Relaxed structures: MoSe2 on ZrSSe

In the stack, the two sheets are strained by up to about 3% to share a cell.

The stack (Mo4S3Se11Zr3), relaxed in r2SCAN+rVV10:
21
Lattice="6.5433 0 0 -3.2717 5.6667 0 0 0 23.8106" pbc="T T F"
S -1.09 1.889 7.017
S 2.181 3.779 7.017
S -1.091 5.666 7.016
Zr 0 0 8.387
Zr 3.272 1.889 8.382
Zr 0 3.778 8.386
Se 4.359 0.002 9.992
Se 1.095 1.888 9.987
Se 4.361 3.776 9.993
Se 0.306 2.061 13.484
Se 3.582 2.058 13.475
Se -1.322 4.896 13.477
Se 1.95 4.889 13.48
Mo 0.311 0.17 15.152
Mo 3.583 0.17 15.151
Mo -1.328 3.005 15.152
Mo 1.946 3.002 15.152
Se 0.308 2.059 16.824
Se 3.581 2.058 16.824
Se -1.326 4.892 16.824
Se 1.945 4.891 16.824
